Relaxed crystal structures

K6Pd3Br4Cl8 (Amm2), relaxed in r2SCAN+rVV10:
{"group": "Amm2", "cell": {"a": 4.079, "b": 31.262, "c": 9.664}, "sites": [["K", "4d", 0, 0.084, 0.001], ["K", "4d", 0, 0.0862, 0.5], ["K", "4d", 0, 0.2452, 0.4931], ["Pd", "2b", 0.5, 0, 0.2514], ["Pd", "4e", 0.5, 0.1675, 0.7482], ["Br", "2b", 0.5, 0, -0.003], ["Br", "2b", 0.5, 0, 0.5051], ["Br", "4e", 0.5, 0.1686, 1.0006], ["Cl", "4e", 0.5, 0.0742, 0.2512], ["Cl", "4e", 0.5, 0.0935, 0.7508], ["Cl", "4e", 0.5, 0.1663, 0.5065], ["Cl", "4e", 0.5, 0.2415, 0.745]]}

Ba2PdO2Cl2 (I4/mmm), relaxed in r2SCAN+rVV10:
{"group": "I4/mmm", "cell": {"a": 4.139, "c": 16.63}, "sites": [["Ba", "4e", 0, 0, 0.3881], ["Pd", "2a", 0, 0, 0], ["O", "4c", 0, 0.5, 0], ["Cl", "4e", 0, 0, 0.1886]]}

Ba2PdS2F2 (Cmcm), relaxed in r2SCAN+rVV10:
{"group": "Cmcm", "cell": {"a": 18.064, "b": 5.985, "c": 5.875}, "sites": [["Ba", "8g", 0.163, 0.7399, 0.25], ["Pd", "4a", 0, 0, 0], ["S", "8g", 0.0835, 0.1921, 0.25], ["F", "8e", 0.2498, 0, 0]]}

Rb2Pd2S3 (Fmmm), relaxed in r2SCAN+rVV10:
{"group": "Fmmm", "cell": {"a": 5.98, "b": 17.896, "c": 13.245}, "sites": [["Rb", "16m", 0, 0.1077, 0.3405], ["Pd", "8h", 0, 0.0958, 0], ["Pd", "8e", 0.25, 0.25, 0], ["S", "8i", 0, 0, 0.1224], ["S", "16m", 0, 0.1959, 0.1158]]}

Ag2PdCl4 (Cmce), relaxed in r2SCAN+rVV10:
{"group": "Cmce", "cell": {"a": 10.054, "b": 7.944, "c": 7.998}, "sites": [["Ag", "8e", 0.25, 0.2752, 0.25], ["Pd", "4a", 0, 0, 0], ["Cl", "8d", 0.2308, 0, 0], ["Cl", "8f", 0, 0.1891, 0.2201]]}

NaAgPdCl4 (Pcca), relaxed in r2SCAN+rVV10:
{"group": "Pcca", "cell": {"a": 7.901, "b": 10.375, "c": 7.905}, "sites": [["Ag", "4d", 0.25, 0, 0.0203], ["Na", "4e", 0.25, 0.5, 0.0044], ["Pd", "4c", 0, 0.2476, 0.25], ["Cl", "4c", 0, 0.0244, 0.25], ["Cl", "4c", 0, 0.4736, 0.25], ["Cl", "8f", 0.2163, 0.2452, 0.4485]]}

Na2PdBr2Cl2 (Cmce), relaxed in r2SCAN+rVV10:
{"group": "Cmce", "cell": {"a": 11.131, "b": 7.947, "c": 7.813}, "sites": [["Na", "8e", 0.25, 0.2562, 0.25], ["Pd", "4a", 0, 0, 0], ["Cl", "8d", 0.2117, 0, 0], ["Br", "8f", 0, 0.1832, 0.2557]]}

Ag2PdCl4 (P4/ncc), relaxed in r2SCAN:
{"group": "P4/ncc", "origin": 2, "cell": {"a": 9.556, "c": 7.213}, "sites": [["Ag", "8f", 0.9361, 0.0639, 0.25], ["Pd", "4c", 0.25, 0.25, 0.0626], ["Cl", "16g", 0.0141, 0.3082, 0.068]]}

Rb2PdPtS3 (Fmmm), relaxed in r2SCAN+rVV10:
{"group": "Fmmm", "cell": {"a": 6.112, "b": 17.944, "c": 13.069}, "sites": [["Rb", "16m", 0, 0.1079, 0.3422], ["Pd", "8h", 0, 0.0954, 0], ["Pt", "8e", 0.25, 0.25, 0], ["S", "8i", 0, 0, 0.1239], ["S", "16m", 0, 0.1972, 0.1155]]}

Ag2PdCl4 (Pbca), relaxed in r2SCAN+rVV10:
{"group": "Pbca", "cell": {"a": 7.997, "b": 8.008, "c": 9.779}, "sites": [["Ag", "8c", 0.2271, 0.1682, 0.2064], ["Pd", "4a", 0, 0, 0], ["Cl", "8c", 0.0202, 0.0582, 0.7676], ["Cl", "8c", 0.216, 0.689, 0.4781]]}
